Relaxed structures: amorphous Zn64In30Sn6 oxide

A learned potential made each cell by melting and quenching, and DFT then relaxed it at 0 K.

A cell of the glass, with its volume free (In14O56Sn3Zn29), relaxed in r2SCAN+rVV10:
102
Lattice="10.8068 0 0 0 10.8068 0 0 0 10.8068" pbc="T T T"
O 2.292 7.554 0.202
O 7.905 10.517 0.197
O 7.944 2.928 0.297
Zn 1.227 3.878 0.425
Zn 3.729 6.269 0.517
Zn 2.902 9.462 0.454
O 4.824 9.29 0.566
O 10.373 8.293 0.842
O 5.37 1.142 1.007
O 5.38 3.881 1.15
O 7.64 5.485 1.192
In 0.741 1.107 1.278
Zn 0.896 6.825 1.441
O 2.68 2.265 1.451
O 2.153 5.245 1.58
In 8.62 7.313 1.632
In 9.176 4.049 1.681
O 1.963 10.369 1.892
Zn 6.542 2.395 2.028
O 0.208 3.063 2.027
Zn 8.174 10.468 2.083
O 4.569 6.754 2.262
O 10.052 0.171 2.407
O 10.07 5.847 2.375
O 7.326 8.707 2.428
In 5.302 8.65 2.509
Zn 0.301 9.264 2.58
In 3.728 0.883 2.698
Zn 5.469 5.034 2.706
In 1.966 3.658 3.136
O 8.146 2.969 3.224
Zn 2.99 6.465 3.378
O 1.444 7.697 3.355
O 5.331 1.998 3.599
O 9.6 8.287 3.557
O 4.134 9.916 3.583
Zn 9.389 1.478 3.702
O 3.747 4.583 3.81
O 7.826 0.186 4.01
O 6.524 5.358 4.291
In 10.518 6.594 4.336
O 2.626 1.937 4.393
O 0.948 4.839 4.665
In 7.99 8.925 4.669
Zn 7.558 3.846 4.941
O 5.988 8.45 4.88
Zn 6.488 1.158 4.962
O 10.586 1.772 5.155
In 4.339 3.108 5.159
Zn 1.993 8.629 5.168
O 3.406 6.984 5.29
In 5.41 6.583 5.51
Zn 4.673 9.804 5.453
Zn 1.594 0.689 5.627
Zn 10.657 3.583 5.684
O 0.217 9.905 5.855
O 8.845 7.163 5.992
O 6.231 2.896 6.084
O 0.782 7.305 6.061
O 2.939 9.921 6.239
O 8.91 4.25 6.305
Zn 9.703 0.554 6.426
In 2.12 5.67 6.351
O 5.58 0.363 6.48
O 8.484 9.777 6.595
O 3.542 4.122 6.863
Sn 10.119 8.437 7.001
Zn 7.883 5.777 7.054
O 0.71 4.162 7.447
O 1.808 1.239 7.521
O 6.031 6.301 7.454
Zn 6.936 10.259 7.573
Zn 5.843 2.079 7.871
Zn 2.3 2.975 7.95
O 9.55 1.61 8.021
Zn 3.312 10.743 7.99
O 2.67 6.383 8.332
In 9.613 3.604 8.356
Zn 4.51 5.225 8.362
O 10.658 6.956 8.505
O 10.398 9.545 8.709
Zn 0.527 0.504 8.798
O 5.852 9.258 8.798
O 7.038 0.955 8.926
O 8.064 4.949 8.93
Zn 1.224 5.281 9.052
In 1.532 8.083 9.136
O 4.375 0.991 9.24
O 5.436 3.557 9.16
Zn 6.264 7.511 9.324
O 2.217 9.967 9.461
O 2.51 3.71 9.76
Zn 9.335 6.281 9.758
Zn 8.659 1.356 9.996
O 5.266 6.049 10.122
O 10.499 4.683 10.194
O 8.066 7.632 10.212
Zn 9.238 9.23 10.243
O 10.636 1.449 10.333
Sn 5.866 10.67 10.274
Sn 6.687 4.517 10.468
In 4.114 2.597 10.655

A cell of the glass, with its volume free (In14O55Sn2Zn30), relaxed in r2SCAN+rVV10:
101
Lattice="10.754 0 0 0 10.754 0 0 0 10.754" pbc="T T T"
O 5.867 6.758 0.094
O 0.017 0.939 0.215
In 6.112 1.8 0.168
In 5.494 8.855 0.156
O 0.348 6.299 0.286
In 2.385 7.012 0.479
In 4.792 4.786 0.704
O 9.109 4.274 0.885
Zn 9.095 1.36 1.12
O 5.506 10.706 1.124
In 9.478 8.689 1.187
O 3.735 8.491 1.322
O 4.578 2.778 1.43
Zn 3.56 10.463 1.409
In 1.436 2.032 1.498
Zn 6.971 6.834 1.664
O 0.818 8.825 1.679
Zn 10.022 5.739 1.86
O 3.135 5.778 1.935
O 7.355 1.868 1.955
Zn 7.725 3.731 2.209
O 6.325 5.081 2.167
O 8.836 10.302 2.266
O 8.755 7.11 2.354
O 2.656 0.779 2.687
O 10.422 1.924 2.776
In 6.818 10.644 2.82
O 6.339 8.435 2.878
O 2.342 3.403 3.143
Zn 4.421 7.925 3.088
Sn 3.976 2.236 3.351
O 0.249 5.133 3.353
In 1.529 9.111 3.575
Sn 2.26 5.403 3.717
Zn 9.747 0.376 3.82
Zn 5.615 5.24 3.917
O 5.368 0.859 4.027
Zn 7.674 7.566 4.048
O 8.158 3.66 4.139
In 10.231 3.436 4.153
O 3.45 9.222 4.155
O 4.096 6.385 4.289
O 5.226 3.46 4.518
O 1.394 7.172 4.541
O 7.998 0.57 4.735
O 0.396 10.303 4.827
Zn 6.88 2.216 4.858
O 6.701 6.264 5.204
O 3.285 1.827 5.433
Zn 10.403 7.159 5.351
O 8.79 8.253 5.399
In 4.083 10.603 5.494
O 2.247 4.62 5.63
Zn 7.764 4.701 5.773
Zn 5.076 7.344 5.813
Zn 7.732 9.864 5.891
Zn 4.02 3.751 6.01
O 5.684 9.305 5.978
O 10.564 2.889 6.113
O 9.402 5.673 6.192
Zn 1.696 2.558 6.26
Zn 1.997 6.363 6.626
O 7.378 3.001 6.794
In 0.556 10.033 6.855
O 3.679 7.13 7.147
Zn 8.186 7.123 7.068
O 0.478 7.976 7.096
O 2.674 10.264 7.205
Zn 9.072 2.171 7.337
Zn 10.429 4.572 7.38
O 7.915 9.282 7.72
O 4.388 4.174 7.786
O 10.111 0.594 7.937
Zn 6.002 8.999 7.896
O 6.36 7 7.959
O 2.032 2.288 8.175
Zn 5.989 3.137 8.206
O 1.168 5.45 8.234
Zn 3.114 8.572 8.246
Zn 4.745 6.001 8.443
In 3.44 0.778 8.805
O 9.788 3.418 8.863
O 8.931 6.197 8.942
O 5.311 1.498 8.961
Zn 2.567 4.113 8.988
In 0.087 7.204 9.055
O 4.644 9.48 9.107
Zn 0.425 1.926 9.326
In 8.666 10.336 9.307
Zn 7.415 7.058 9.669
O 1.895 8.273 9.659
Zn 8.254 4.243 9.825
O 3.543 5.583 9.966
O 10.171 9.05 9.971
O 8.025 1.319 10.099
O 6.389 3.881 10.068
Zn 0.038 4.435 10.475
O 2.589 0.407 10.63
O 1.546 3.33 10.631
O 7.622 8.818 10.642
Zn 1.096 9.92 10.677

A cell of the glass, with its volume free (In14O56Sn3Zn29), relaxed in r2SCAN+rVV10:
102
Lattice="10.738 0 0 0 10.738 0 0 0 10.738" pbc="T T T"
O 10.13 7.26 0.262
O 4.353 1.326 0.522
O 1.401 1.63 0.482
Zn 0.796 3.558 0.625
O 7.982 4.855 0.646
O 7.223 7.93 0.71
In 5.229 8.455 0.971
O 9.815 2.836 1.118
O 2.451 4.262 1.13
Zn 6.272 1.347 1.204
In 2.769 0.132 1.318
Zn 2.727 6.255 1.271
In 5.912 4.658 1.471
Zn 0.363 8.409 1.522
In 10.415 0.845 1.569
O 3.286 8.812 1.592
O 4.646 6.497 1.705
O 6.117 10.259 1.852
O 0.967 10.047 2.124
Zn 9.989 6.216 2.223
Zn 8.484 3.605 2.278
In 7.828 9.062 2.332
O 1.189 6.786 2.362
O 6.752 2.803 2.464
O 8.785 0.181 2.64
O 9.49 7.997 2.909
Zn 2.711 3.643 2.964
O 6.806 5.72 3.135
O 4.539 4.277 3.187
O 1.351 2.207 3.368
O 9.589 4.744 3.434
O 3.512 0.117 3.464
Zn 2.594 9.044 3.49
Sn 5.023 6.47 3.73
Zn 5.344 10.348 3.683
O 6.035 8.377 3.785
Zn 1.405 6.624 4.322
Zn 8.336 0.726 4.411
In 5.748 2.949 4.393
O 1.886 4.792 4.399
Zn 10.251 8.959 4.396
Zn 8.053 5.336 4.517
O 3.311 7.448 4.523
In 0.201 3.524 4.617
O 6.383 0.891 4.788
O 1.237 9.791 4.828
In 2.247 1.055 4.936
O 9.439 2.135 5.134
O 8.64 9.641 5.318
O 3.97 2.472 5.379
Zn 7.096 8.395 5.457
O 4.968 5.584 5.555
O 0.171 7.408 5.622
O 7.257 3.826 5.661
Zn 3.098 4.137 5.82
O 7.791 6.628 5.916
O 1.391 2.762 6.243
Zn 6.294 0.504 6.719
O 10.061 4.54 6.701
In 3.668 6.753 6.669
O 2.812 0.347 6.828
In 1.127 9.017 6.812
O 5.916 9.249 6.774
Sn 8.726 2.862 6.868
Zn 4.156 9.837 6.963
In 9.536 6.602 7.125
Zn 8.99 10.198 7.128
In 6.482 5.275 7.244
O 7.968 1.104 7.448
Zn 3.716 2.145 7.419
O 2.338 5.224 7.397
O 2.933 8.405 7.55
O 0.046 10.476 7.69
O 4.826 3.907 7.809
Sn 0.94 3.79 7.936
O 5.224 1.138 8.234
O 5.17 6.662 8.181
O 7.666 3.803 8.336
O 0.1 7.712 8.37
O 10.145 2.435 8.481
O 7.946 6.582 8.577
Zn 6.483 8.215 8.563
O 8.094 9.386 8.732
O 2.337 2.588 8.885
Zn 5.973 2.836 9.094
Zn 4.048 5.265 9.148
In 0.937 0.812 9.231
Zn 8.121 0.41 9.524
Zn 4.428 0.152 9.646
Zn 3.086 8.402 9.562
Zn 9.779 8.849 9.616
O 0.182 4.622 9.694
Zn 0.786 6.478 9.75
O 5.016 9.026 9.712
O 2.503 10.239 9.869
In 8.877 3.469 10.025
O 2.714 6.574 10.049
O 7.32 1.905 10.36
O 9.93 10.673 10.4
O 5.002 4.064 10.455
Zn 8.205 6.596 10.49
Zn 3.348 2.924 10.654

A cell of the glass, with its volume free (In14O57Sn3Zn30), relaxed in r2SCAN+rVV10:
104
Lattice="10.8772 0 0 0 10.8772 0 0 0 10.8772" pbc="T T T"
Zn 2.34 5.774 0.031
O 9.278 8.683 0.021
Zn 5.149 6.29 0.101
Zn 0.966 3.068 0.219
Zn 2.837 8.632 0.168
O 6.881 10.592 0.248
O 1.042 9.228 0.348
O 4.078 10.16 0.472
O 7.985 2.558 0.58
Zn 8.191 7.177 0.573
O 2.682 3.94 0.714
In 5.744 9 1.091
O 9.219 5.731 1.166
O 3.525 7.01 1.21
Zn 2.532 0.217 1.301
O 10.024 0.695 1.267
O 5.8 4.848 1.255
Zn 8.796 3.94 1.609
In 7.898 0.774 1.701
In 4.458 3.125 1.678
In 10.369 9.493 1.795
O 10.772 3.617 1.952
O 7.239 7.736 2.236
In 10.824 5.722 2.509
Zn 10.844 1.832 2.608
O 3.265 1.616 2.669
O 0.061 7.744 2.717
O 6.257 1.631 2.792
Zn 6.79 5.929 2.763
O 1.377 10.264 2.795
In 3.656 6.171 3.087
O 5.393 9.512 3.097
O 8.697 10.299 3.222
O 7.816 4.427 3.338
Zn 4.773 0.435 3.36
O 2.062 4.867 3.519
O 4.823 3.858 3.73
Zn 2.944 3.162 4.003
Zn 1.129 8.698 4.032
In 7.396 8.823 4
O 5.386 6.734 4.111
Zn 1.994 0.465 4.271
Sn 6.664 2.951 4.29
O 0.324 1.406 4.429
O 2.629 7.531 4.363
O 10.442 5.918 4.646
Zn 9.383 0.625 4.669
O 8.611 2.418 4.684
In 4.398 8.7 4.915
O 3.644 10.691 4.924
O 8.142 7.409 5.343
In 9.226 4.33 5.361
In 1.632 5.732 5.419
O 2.802 2.318 5.702
Zn 5.617 5.653 5.689
O 0.062 9.016 5.71
O 6.288 9.472 5.667
O 5.957 1.667 5.841
O 7.01 4.272 5.905
Zn 0.824 2.181 6.208
O 3.585 5.481 6.244
O 0.357 3.998 6.307
Sn 9.913 7.307 6.265
O 8.831 0.145 6.405
Zn 4.143 0.968 6.405
Zn 6.957 0.086 6.921
O 3.771 8.39 6.862
Zn 3.249 3.684 6.977
Zn 7.135 8.287 7.046
O 0.908 6.71 7.117
O 9.319 5.553 7.265
O 0.864 0.742 7.405
O 6.163 6.599 7.403
Sn 10.287 10.189 7.441
In 6.489 2.963 7.514
Zn 2.001 8.334 7.681
O 9.065 8.447 7.772
O 4.801 3.821 8.033
In 4.17 6.558 8.035
Zn 7.628 5.664 8.135
O 4.028 0.575 8.322
In 0.313 4.775 8.381
Zn 4.51 9.507 8.426
O 6.466 9.635 8.415
O 2.092 3.368 8.539
O 7.086 1.351 8.618
O 0.676 9.235 8.654
Zn 2.2 1.32 8.754
O 7.596 4.031 9.082
O 9.535 0.139 9.253
O 3.378 8.153 9.278
In 8.848 2.123 9.549
O 10.481 3.313 9.707
Zn 3.71 3.552 9.695
Zn 8.003 9.634 9.681
O 3.911 5.52 9.759
Zn 5.524 0.699 9.891
O 0.741 6.144 9.964
Zn 0.02 7.919 10.013
Zn 0.314 10.791 10.254
O 6.463 7.571 10.544
O 1.687 1.224 10.68
O 5.05 2.444 10.679
Zn 6.568 3.747 10.674

A cell of the glass, with its volume free (In14O57Sn3Zn30), relaxed in r2SCAN+rVV10:
104
Lattice="10.9255 0 0 0 10.9255 0 0 0 10.9255" pbc="T T T"
O 6.397 1.651 0.072
O 0.586 10.111 0.101
O 2.959 8.714 0.258
O 8.348 9.711 0.254
Zn 10.421 2.646 0.354
Zn 2.743 2.748 0.425
O 2.58 5.467 0.398
Zn 6.543 10.696 0.55
O 5.837 4.596 0.997
O 8.727 3.349 1.211
In 3.264 10.571 1.206
Zn 2.892 7.146 1.318
O 1.099 2.942 1.35
Zn 5.629 2.718 1.555
O 10.531 5.536 1.686
O 7.134 7.742 1.692
O 10.284 0.942 1.939
Zn 1.481 4.817 2.045
Zn 0.201 10.106 1.957
O 5.211 10.405 1.975
O 3.808 2.497 2.06
Zn 8.487 9.068 2.243
O 4.526 7.103 2.386
In 8.443 1.588 2.453
Zn 5.987 5.888 2.508
O 1.87 0.043 2.691
Zn 5.633 8.636 2.821
Zn 9.265 4.613 2.882
O 1.818 6.743 2.907
Zn 10.848 6.931 2.953
O 10.25 8.764 3.108
O 6.596 2.213 3.174
O 7.767 10.622 3.165
In 0.671 2.005 3.266
O 7.547 5.309 3.565
Zn 5.835 0.369 3.653
O 1.746 3.802 3.826
O 9.615 2.848 3.854
O 4.888 4.685 3.927
Sn 3.613 3.145 3.974
Zn 3.331 7.243 3.97
O 3.967 9.168 4.244
Zn 6.606 3.811 4.326
O 4.2 1.244 4.521
O 9.989 5.908 4.498
O 6.714 8.187 4.497
In 2.653 10.694 4.613
Zn 10.745 8.401 5.054
Zn 7.957 9.87 5.097
In 7.982 6.643 5.201
O 1.339 1.34 5.273
In 8.842 2.131 5.647
O 6.224 10.71 5.6
O 9.386 0.218 5.706
Zn 5.249 8.841 5.671
O 1.359 9.441 5.745
O 3.629 6.86 5.789
O 6.959 2.917 6.009
O 3.94 3.388 6.03
Zn 4.586 5.228 5.956
O 9.021 8.413 5.976
In 10.766 5.118 6.288
In 5.373 1.532 6.394
O 6.424 5.698 6.519
O 0.403 7.161 6.661
Zn 2.298 2.529 6.83
In 0.198 10.908 6.787
O 9.567 3.418 7.044
In 2.327 7.841 7.028
O 8.967 5.984 7.235
O 1.355 4.202 7.378
Zn 7.707 4.381 7.442
O 5.22 8.594 7.574
O 3.796 1.313 7.746
Zn 6.278 6.938 7.942
Sn 9.695 7.79 7.908
O 1.046 1.38 8.062
O 6.505 0.886 8.272
O 10.328 9.68 8.334
Zn 6.526 9.904 8.267
Zn 10.721 2.82 8.52
O 2.469 9.356 8.529
O 7.78 8.258 8.608
O 3.031 6.66 8.664
Zn 2.452 0.327 8.898
O 6.97 3.579 9.051
In 1.903 5.04 9.268
Zn 7.807 1.791 9.385
In 4.94 1.989 9.423
O 0.06 7.168 9.446
In 4.144 8.298 9.476
O 9.611 1.566 9.791
O 3.674 3.641 9.798
O 0.059 4.173 9.917
O 5.665 6.704 9.872
Zn 1.164 8.685 9.939
Zn 9.872 10.559 10.112
O 5.829 9.42 10.169
O 3.338 0.951 10.534
O 8.429 6.267 10.469
Sn 7.269 7.929 10.619
Zn 4.488 5.258 10.661
Zn 10.324 5.883 10.738
In 7.57 4.457 10.823

A cell of the glass, with its volume free (In14O57Sn3Zn30), relaxed in r2SCAN+rVV10:
104
Lattice="10.8328 0 0 0 10.8328 0 0 0 10.8328" pbc="T T T"
In 7.132 3.029 0.217
O 8.738 10.293 0.243
Zn 10.249 0.749 0.429
In 9.747 5.368 0.569
O 5.985 1.308 0.652
O 2.713 5.878 0.697
O 0.213 7.217 0.834
O 5.766 4.387 0.926
Zn 6.626 6.219 0.894
In 4.545 8.326 0.863
Zn 7.059 10.659 1.313
In 9.242 8.431 1.407
Zn 1.721 2.931 1.533
In 1.76 9.498 1.536
O 8.451 3.568 1.774
O 0.268 4.389 1.943
O 8.337 6.414 1.867
O 0.166 1.713 1.971
Zn 4.585 1.224 2.078
O 3.738 10.211 2.103
In 1.444 6.178 2.319
O 5.512 7.26 2.307
O 3.246 2.477 2.723
O 10.789 9.34 2.67
O 7.784 9.531 2.715
O 2.501 7.978 2.941
Zn 7.427 4.89 3.004
Sn 9.917 3.083 3.134
Zn 10.691 0.29 3.425
O 5.891 1.231 3.528
Zn 4.332 3.859 3.564
O 2.812 5.225 3.64
Zn 6.682 8.231 3.573
O 9.176 1.361 3.923
Zn 7.53 0.377 3.988
O 5.792 5.047 3.994
In 4.194 6.744 3.952
O 0.132 6.43 4.056
In 3.443 9.881 4.245
Zn 0.675 8.27 4.319
O 1.608 0.35 4.396
O 8.829 4.381 4.362
Zn 2.366 2.133 4.491
O 0.616 3.167 4.593
O 5.057 8.545 4.693
Zn 1.257 4.984 4.847
O 7.617 7.132 4.953
Zn 9.35 6.192 5.087
Zn 5.312 1.794 5.286
O 3.828 3.092 5.414
O 2.119 8.819 5.553
O 10.269 9.004 5.7
O 7.283 10.217 5.707
O 4.339 0.174 5.821
Zn 6.221 5.953 5.794
Zn 8.403 8.696 5.779
Zn 0.705 10.487 6.042
Zn 8.179 3.711 6.051
O 4.293 6.178 6.137
O 6.878 2.291 6.355
Zn 0.214 2.564 6.468
Zn 5.612 9.433 6.497
O 1.616 5.648 6.583
O 9.994 0.983 6.737
In 2.7 7.452 6.981
In 3.366 4.378 7.085
O 9.563 6.602 7.111
In 7.971 0.717 7.226
O 9.723 3.795 7.237
O 7.03 4.937 7.208
Zn 3.45 10.824 7.439
O 1.779 3.02 7.524
Zn 10.386 8.307 7.578
Zn 0.126 5.229 7.72
O 4.12 8.85 7.742
O 1.479 0.033 7.811
Zn 6.296 3.249 8.019
O 6.849 7.878 8.009
O 9.181 9.739 8.283
O 6.5 10.602 8.396
In 8.054 6.201 8.542
O 1.198 8.068 8.529
Zn 10.498 0.308 8.574
O 4.587 3.66 8.648
Zn 4.998 7.419 8.687
O 3.186 6.12 8.776
Zn 9.351 3.17 9.02
O 7.606 2.221 9.118
O 3.544 0.514 9.305
In 2.01 1.998 9.293
Zn 2.123 9.761 9.372
Sn 7.603 9.222 9.459
O 0.241 5.378 9.649
O 10.656 1.916 9.686
Zn 5.346 0.431 9.842
O 8.354 4.667 9.994
Sn 1.659 6.758 10.052
O 8.466 7.583 10.258
In 4.125 4.729 10.442
O 5.327 6.7 10.395
O 2.737 8.464 10.721
O 2.723 3.147 10.79
O 6.039 9.499 10.809
O 1.018 10.587 10.791
